Relaxed surfaces of Li6CuGa2 (R-3m)

Miller indices refer to the conventional cell with roughly a = 7.7 Å, c = 7.7 Å. A slab's termination, or an adsorbate's site, needn't be the most stable one. Unless it was free, the lattice is the bulk crystal's, which may come from another functional.

A (10-11) slab (6 Cu, 12 Ga and 36 Li atoms), relaxed in r2SCAN:
54
Lattice="6.7384 0 0 0 7.6931 0 0 0 29.1707" pbc="T T F"
Li 6.723 5.443 6.888
Li 3.354 6.096 6.888
Li 3.12 1.783 7.454
Li 6.489 2.064 7.454
Ga 4.746 4.108 7.998
Ga 1.376 7.432 7.998
Li 1.947 4.428 8.66
Li 5.317 7.111 8.66
Cu 6.376 3.923 9.664
Cu 3.007 7.616 9.664
Li 0.558 1.428 10.01
Li 3.927 2.418 10.01
Li 3.88 5.197 10.299
Li 0.511 6.343 10.299
Ga 1.451 3.852 11.323
Ga 4.82 7.688 11.323
Li 2.373 1.303 11.97
Li 5.742 2.544 11.97
Li 5.749 5.143 12.074
Li 2.38 6.396 12.074
Ga 3.392 3.863 12.952
Ga 0.023 7.677 12.952
Li 4.253 1.309 13.713
Li 0.883 2.537 13.713
Li 0.9 5.122 13.763
Li 4.269 6.418 13.763
Cu 1.836 0 14.585
Cu 5.205 3.847 14.585
Li 6.141 1.276 15.408
Li 2.772 2.571 15.408
Li 2.788 5.156 15.457
Li 6.157 6.384 15.457
Ga 3.648 0.016 16.219
Ga 0.279 3.83 16.219
Li 1.292 1.297 17.096
Li 4.661 2.55 17.096
Li 4.668 5.149 17.201
Li 1.299 6.391 17.201
Ga 5.59 0.005 17.847
Ga 2.221 3.842 17.847
Li 3.16 1.35 18.872
Li 6.53 2.497 18.872
Li 6.483 5.275 19.16
Li 3.114 6.265 19.16
Cu 0.665 0.077 19.507
Cu 4.034 3.77 19.507
Li 5.093 0.582 20.511
Li 1.724 3.265 20.511
Ga 2.295 0.262 21.173
Ga 5.664 3.585 21.173
Li 3.921 5.629 21.717
Li 0.551 5.91 21.717
Li 0.317 1.597 22.283
Li 3.687 2.25 22.283

A (10-11) slab (3 Cu, 6 Ga and 18 Li atoms), relaxed in r2SCAN with the first 9 atoms held:
27
Lattice="5.1135 0 0 -0.6736 5.0689 0 0 0 28.3283" pbc="T T F"
Cu 1.21 1.381 12.08
Li 3.766 0.399 12.923
Li -0.1 3.786 12.923
Ga 2.436 2.781 13.711
Li 1.846 0.144 14.585
Li -0.1 1.849 14.585
Ga 3.75 4.281 15.46
Li 3.093 1.594 16.248
Li 1.172 3.276 16.248
Li 4.354 1.309 7.442
Li 0.724 4.489 7.442
Cu 1.878 2.144 7.494
Ga 3.254 3.715 8.669
Li 2.519 0.852 9.501
Li 0.513 2.609 9.501
Ga 4.431 5.058 10.494
Li 3.745 2.35 11.229
Li 1.837 4.022 11.229
Cu 0.532 0.608 17.111
Li 4.327 3.036 17.939
Li 2.439 4.689 17.939
Ga 1.746 1.994 18.739
Li 4.363 1.117 19.575
Li 0.532 4.472 19.575
Ga 3.022 3.45 20.445
Li 2.734 0.773 21.502
Li 0.406 2.812 21.502

A (11-20) slab (3 Cu, 6 Ga and 18 Li atoms), relaxed in r2SCAN:
27
Lattice="5.1135 0 0 -1.3472 6.6024 0 0 0 24.4201" pbc="T T F"
Li 0 0 7.129
Li 1.211 2.23 7.119
Li 2.555 4.372 7.119
Ga 3.79 2.134 8.303
Ga -0.024 4.469 8.303
Cu 2.557 0 8.365
Li 1.251 2.201 9.614
Li 2.515 4.401 9.614
Li 0 0 9.669
Li 3.18 1.092 10.935
Li -0.674 3.301 10.904
Li 0.586 5.51 10.935
Ga 0.654 1.169 12.21
Cu 1.883 3.301 12.21
Ga 3.112 5.434 12.21
Li 3.18 1.092 13.485
Li -0.674 3.301 13.516
Li 0.586 5.51 13.485
Li 0 0 14.752
Li 1.251 2.201 14.806
Li 2.515 4.401 14.806
Cu 2.557 0 16.055
Ga 3.79 2.134 16.117
Ga -0.024 4.469 16.117
Li 0 0 17.291
Li 1.211 2.23 17.301
Li 2.555 4.372 17.301

A (22-43) slab (7 Cu, 14 Ga and 42 Li atoms), relaxed in r2SCAN with the first 27 atoms held:
63
Lattice="6.7384 0 0 2.3469 12.5804 0 0 0 23.8602" pbc="T T F"
Li 2.347 0.809 10.147
Li 7.628 5.015 10.134
Li 6.151 9.214 10.147
Ga 6.714 2.344 10.434
Cu 5.205 6.521 10.398
Ga 3.696 10.699 10.362
Li 4.259 3.828 10.649
Li 8.063 12.234 10.649
Li 2.782 8.028 10.663
Li 4.259 1.487 11.666
Li 2.782 5.686 11.679
Li 8.063 9.861 11.679
Cu 1.836 2.993 11.93
Ga 7.066 7.171 11.894
Ga 5.691 11.396 11.966
Li 0.89 0.3 12.181
Li 6.151 4.499 12.194
Li 4.694 8.706 12.181
Li 6.151 2.158 13.211
Li 4.694 6.333 13.211
Li 3.236 10.539 13.198
Ga 3.696 3.643 13.426
Ga 2.322 7.867 13.498
Cu 7.552 12.045 13.462
Li 2.782 0.971 13.726
Li 1.325 5.177 13.713
Li 6.606 9.352 13.713
Li 3.623 3.485 6.834
Li 2.12 7.813 6.791
Li 7.399 12.054 6.821
Li 5.824 6.733 7.109
Li 4.294 10.921 7.142
Li 0.492 2.46 7.151
Ga 1.475 5.16 7.491
Ga 6.772 9.429 7.544
Cu 2.837 0.973 7.674
Li 0.417 0.126 8.593
Li 5.721 4.316 8.579
Li 4.248 8.553 8.575
Ga 4.872 1.682 8.737
Ga 3.454 5.905 8.817
Cu 1.923 10.069 8.816
Li 2.315 3.127 9.088
Li 7.601 7.346 9.062
Li 6.101 11.54 9.088
Li 1.356 2.859 14.772
Li 6.656 7.026 14.772
Li 5.156 11.22 14.798
Ga 0.217 0.081 15.044
Cu 4.096 8.498 15.044
Ga 5.538 4.305 15.123
Li 4.689 1.67 15.281
Li 3.254 5.86 15.267
Li 8.509 10.013 15.286
Cu 7.573 5.013 16.186
Ga 5.985 9.138 16.316
Ga 2.197 0.826 16.369
Li 3.179 3.526 16.709
Li 1.724 7.645 16.718
Li 6.933 11.834 16.751
Li 6.787 2.501 17.026
Li 5.358 6.512 17.04
Li 3.898 10.753 17.069

A (01-12) slab (8 Cu, 16 Ga and 48 Li atoms), relaxed in r2SCAN:
72
Lattice="5.1135 0 0 0 15.3862 0 0 0 27.3448" pbc="T T F"
Li 0.495 2.361 6.825
Li 0.495 5.333 6.825
Cu 2.709 3.847 7.431
Li 3.671 9.302 7.575
Li 3.671 13.777 7.575
Li 3.261 1.242 8.108
Li 3.261 6.451 8.108
Ga 0.772 0.059 8.397
Ga 0.772 7.634 8.397
Li 1.242 10.183 9.052
Li 1.242 12.897 9.052
Li 1.288 2.578 9.287
Li 1.288 5.115 9.287
Ga 3.769 11.54 9.278
Ga 3.973 3.847 9.403
Li 4.237 8.968 10.135
Li 4.237 14.111 10.135
Cu 1.941 0.062 10.452
Li 4.5 1.298 10.486
Li 4.5 6.395 10.486
Cu 1.941 7.631 10.452
Li 2.445 10.251 11.423
Ga 5.078 11.54 11.41
Li 2.445 12.828 11.423
Li 2.541 2.575 11.486
Li 2.541 5.118 11.486
Ga 0.048 3.847 11.706
Li 0.491 8.884 12.347
Li 0.491 14.196 12.347
Ga 3.113 0.016 12.581
Ga 3.113 7.677 12.581
Li 0.657 1.347 12.738
Li 0.657 6.346 12.738
Cu 1.146 11.54 13.542
Li 3.806 10.242 13.615
Li 3.806 12.837 13.615
Li 3.727 2.549 13.729
Li 3.727 5.144 13.729
Cu 1.273 3.847 13.803
Li 1.762 9.04 14.607
Li 1.762 14.039 14.607
Ga 4.42 7.709 14.764
Ga 4.42 15.37 14.764
Li 1.928 1.191 14.998
Li 1.928 6.502 14.998
Ga 2.372 11.54 15.639
Li 5.088 2.558 15.921
Ga 2.455 3.847 15.935
Li 5.088 5.135 15.921
Li 4.992 10.268 15.859
Li 4.992 12.811 15.859
Cu 0.479 7.755 16.893
Li 3.033 8.991 16.859
Li 3.033 14.088 16.859
Cu 0.479 15.324 16.893
Li 3.296 1.275 17.209
Li 3.296 6.418 17.209
Ga 3.56 11.54 17.942
Ga 3.763 3.847 18.067
Li 1.131 10.271 18.058
Li 1.131 12.808 18.058
Li 1.177 2.49 18.293
Li 1.177 5.204 18.293
Ga 1.648 7.752 18.948
Ga 1.648 15.327 18.948
Li 4.272 8.936 19.236
Li 4.272 14.144 19.236
Li 3.862 1.609 19.77
Li 3.862 6.084 19.77
Cu 4.823 11.54 19.913
Li 1.925 10.054 20.52
Li 1.925 13.026 20.52

A (11-23) slab (5 Cu, 10 Ga and 30 Li atoms), relaxed in r2SCAN with the first 15 atoms held:
45
Lattice="5.1135 0 0 0.6736 12.0026 0 0 0 23.3152" pbc="T T F"
Li 4.44 0.336 9.897
Li 1.247 4.319 9.897
Li 3.193 8.322 9.888
Li 2.519 1.262 11.302
Li 4.44 5.245 11.302
Li 1.247 9.261 11.311
Ga 3.783 10.504 11.608
Ga 5.097 2.473 11.707
Cu 1.883 6.488 11.658
Li 2.519 3.716 12.004
Li 4.44 7.732 12.013
Li 1.247 11.715 12.013
Li 3.766 0.639 13.418
Li 0.573 4.654 13.427
Li 2.519 8.658 13.418
Li 1.006 2.038 6.216
Li 4.367 10.31 6.459
Li 2.191 6.178 6.642
Li 5.039 4.647 7.5
Ga 4.618 7.556 7.505
Li 2.005 8.892 7.545
Ga 1.681 11.604 7.496
Li 3.481 1.044 7.552
Cu 2.542 3.666 7.701
Li 1.214 1.857 9.015
Li 5.088 9.908 9.025
Li 3.199 5.851 9.113
Ga 3.857 3.066 9.598
Ga 0.725 7.045 9.612
Cu 2.588 11.077 9.604
Cu 1.178 1.9 13.712
Ga 3.041 5.932 13.703
Ga 5.022 9.911 13.718
Li 0.567 7.126 14.202
Li 3.792 3.069 14.29
Li 2.552 11.12 14.3
Cu 1.224 9.311 15.615
Ga 2.086 1.373 15.819
Li 1.762 4.085 15.77
Ga 4.262 5.421 15.81
Li 3.841 8.329 15.815
Li 5.398 11.933 15.763
Li 1.575 6.799 16.673
Li 4.513 2.667 16.856
Li 2.76 10.939 17.099

A (21-31) slab (5 Cu, 10 Ga and 30 Li atoms), relaxed in r2SCAN:
45
Lattice="5.1135 0 0 -2.0207 10.6244 0 0 0 26.1131" pbc="T T F"
Li 1.861 7.828 6.354
Li -0.144 4.687 7.313
Li -1.427 10.176 7.278
Ga -0.643 7.412 7.597
Cu 0.771 9.183 8.377
Li 2.338 2.883 8.541
Li 1.779 6.43 8.606
Ga 3.821 0.611 9.094
Li 2.997 8.616 9.504
Li 3.873 5.256 9.585
Ga -0.142 2.77 9.746
Li 1.261 0.169 9.944
Li -0.025 7.388 10.295
Cu 1.192 4.667 10.605
Li 2.464 2.149 11.066
Li 1.158 9.419 11.178
Ga 2.435 6.684 11.447
Li 4.595 0.809 11.854
Li 3.649 4.218 11.889
Ga -1.377 8.927 12.292
Li -0.122 6.267 12.554
Li 0.589 2.949 12.663
Cu 1.883 0.292 13.057
Li 1.156 8.259 13.451
Li 1.867 4.941 13.559
Ga 3.122 2.281 13.821
Li 3.21 6.99 14.225
Li 2.264 10.399 14.259
Ga -0.69 4.524 14.666
Li 0.587 1.789 14.935
Li -0.719 9.06 15.047
Cu 0.554 6.541 15.508
Li 1.771 3.821 15.818
Li 2.505 0.415 16.169
Ga 1.888 8.438 16.368
Li 2.987 5.952 16.528
Li 3.862 2.592 16.609
Ga 3.038 10.597 17.019
Li -0.034 4.778 17.508
Li -0.593 8.326 17.572
Cu 0.975 2.025 17.736
Ga 2.389 3.797 18.516
Li 3.173 1.032 18.835
Li 1.89 6.521 18.8
Li -0.116 3.381 19.76

A (10-14) slab (12 Cu, 24 Ga and 72 Li atoms), relaxed in r2SCAN with the first 42 atoms held:
108
Lattice="9.2375 0 0 0 15.3862 0 0 0 25.1044" pbc="T T F"
Cu 8.195 0 10.725
Li 3.576 2.553 10.725
Li 3.576 5.14 10.725
Cu 8.195 7.693 10.725
Li 3.576 10.246 10.725
Li 3.576 12.833 10.725
Li 5.703 1.277 11.331
Ga 1.11 3.847 11.277
Li 5.703 6.417 11.331
Li 5.703 8.97 11.331
Ga 1.11 11.54 11.277
Li 5.703 14.11 11.331
Li 7.857 2.57 11.946
Li 7.857 5.123 11.946
Li 7.857 10.263 11.946
Li 7.857 12.816 11.946
Ga 3.213 0 12
Ga 3.213 7.693 12
Li 0.746 1.294 12.552
Cu 5.364 3.847 12.552
Li 0.746 6.4 12.552
Li 0.746 8.987 12.552
Cu 5.364 11.54 12.552
Li 0.746 14.093 12.552
Ga 7.516 0 13.104
Ga 7.516 7.693 13.104
Li 2.872 2.57 13.159
Li 2.872 5.123 13.159
Li 2.872 10.263 13.159
Li 2.872 12.816 13.159
Li 5.026 1.277 13.773
Ga 0.382 3.847 13.828
Li 5.026 6.417 13.773
Li 5.026 8.97 13.773
Ga 0.382 11.54 13.828
Li 5.026 14.11 13.773
Cu 2.534 0 14.38
Li 7.153 2.553 14.38
Li 7.153 5.14 14.38
Cu 2.534 7.693 14.38
Li 7.153 10.246 14.38
Li 7.153 12.833 14.38
Li 8.061 1.86 6.62
Li 8.061 13.526 6.62
Li 0.243 5.226 7.154
Li 0.243 10.16 7.154
Li 1.756 1.529 7.581
Li 1.756 13.857 7.581
Ga 6.792 3.838 7.873
Li 3.45 5.525 7.855
Li 3.45 9.861 7.855
Ga 6.792 11.549 7.873
Cu 1.879 7.693 8.041
Li 4.247 2.798 8.196
Li 4.247 12.588 8.196
Ga 8.832 0 8.411
Ga 8.75 7.693 8.412
Li 6.241 6.35 8.65
Li 6.241 9.036 8.65
Li 6.37 1.28 8.831
Li 6.37 14.107 8.831
Cu 1.779 3.791 8.994
Cu 1.779 11.596 8.994
Li 8.675 2.574 9.34
Li 8.675 12.812 9.34
Ga 3.901 0 9.463
Li 8.451 5.2 9.548
Ga 3.878 7.693 9.511
Li 8.451 10.187 9.548
Li 1.485 1.247 10.113
Li 1.445 6.353 10.05
Li 1.445 9.033 10.05
Li 1.485 14.14 10.113
Ga 6.025 3.847 10.227
Ga 6.025 11.54 10.227
Ga 4.704 3.847 14.877
Ga 4.704 11.54 14.877
Li 0.007 1.247 14.991
Li 0.007 14.14 14.991
Li 0.047 6.353 15.054
Li 0.047 9.033 15.054
Ga 6.828 0 15.641
Li 2.278 5.2 15.557
Ga 6.851 7.693 15.594
Li 2.278 10.187 15.557
Li 2.054 2.574 15.764
Li 2.054 12.812 15.764
Cu 8.95 3.791 16.111
Cu 8.95 11.596 16.111
Li 4.359 1.28 16.273
Li 4.359 14.107 16.273
Li 4.488 6.35 16.454
Li 4.488 9.036 16.454
Ga 1.897 0 16.693
Ga 1.979 7.693 16.693
Li 6.482 2.798 16.908
Li 6.482 12.588 16.908
Cu 8.85 7.693 17.063
Ga 3.937 3.838 17.232
Li 7.279 5.525 17.249
Li 7.279 9.861 17.249
Ga 3.937 11.549 17.232
Li 8.973 1.529 17.524
Li 8.973 13.857 17.524
Li 1.249 5.226 17.95
Li 1.249 10.16 17.95
Li 2.667 1.86 18.484
Li 2.667 13.526 18.484

A (13-41) slab (6 Cu, 12 Ga and 36 Li atoms), relaxed in r2SCAN with the first 20 atoms held:
54
Lattice="6.7384 0 0 -1.3246 10.7334 0 0 0 24.9211" pbc="T T F"
Li 3.369 2.293 10.661
Li 2.48 9.444 10.669
Cu 3.88 5.096 10.971
Li 5.281 0.747 11.273
Li 4.392 7.898 11.281
Ga 5.741 3.573 11.555
Li -0.435 6.34 11.861
Li -0.89 9.908 11.877
Ga 0.997 1.941 12.182
Li 1.457 4.767 12.465
Li 1.022 8.349 12.457
Cu 2.858 0.418 12.766
Li 3.369 3.221 13.076
Li 2.934 6.803 13.068
Ga 3.394 9.629 13.351
Li 5.281 1.662 13.656
Li 4.827 5.23 13.672
Ga 5.389 7.997 13.977
Li 0.435 0.089 14.26
Li 0 3.672 14.252
Li 4.919 2.597 6.542
Li 0.452 0.389 7.308
Li 0.287 6.299 7.442
Cu 0.564 3.484 7.719
Ga 2.569 2.152 8.011
Li 2.782 4.902 8.052
Li 1.983 9.065 8.066
Ga 4.536 0.667 8.556
Li 4.309 7.282 8.755
Li 4.857 3.457 8.949
Cu 4.838 9.789 9.319
Li 0.029 1.871 9.55
Li -0.464 5.41 9.608
Ga -0.063 8.209 9.7
Li 1.904 0.197 9.867
Li 1.503 3.891 10.122
Ga 2.026 6.651 10.209
Cu 0.551 6.461 14.733
Li 1.005 9.252 14.791
Li 1.863 2.223 15.074
Ga 2.426 4.959 15.236
Li 3.748 0.6 15.329
Li 2.952 7.725 15.343
Ga 4.424 3.344 15.682
Li 4.306 9.732 15.971
Li 4.957 5.93 16.122
Cu 6.016 1.621 16.287
Li -0.34 8.299 16.726
Ga 1.194 0.297 16.897
Li 0.339 3.872 16.924
Li 1.909 6.735 17.427
Ga 1.902 9.694 17.391
Li 3.361 1.834 17.684
Li 4.376 10.679 18.427
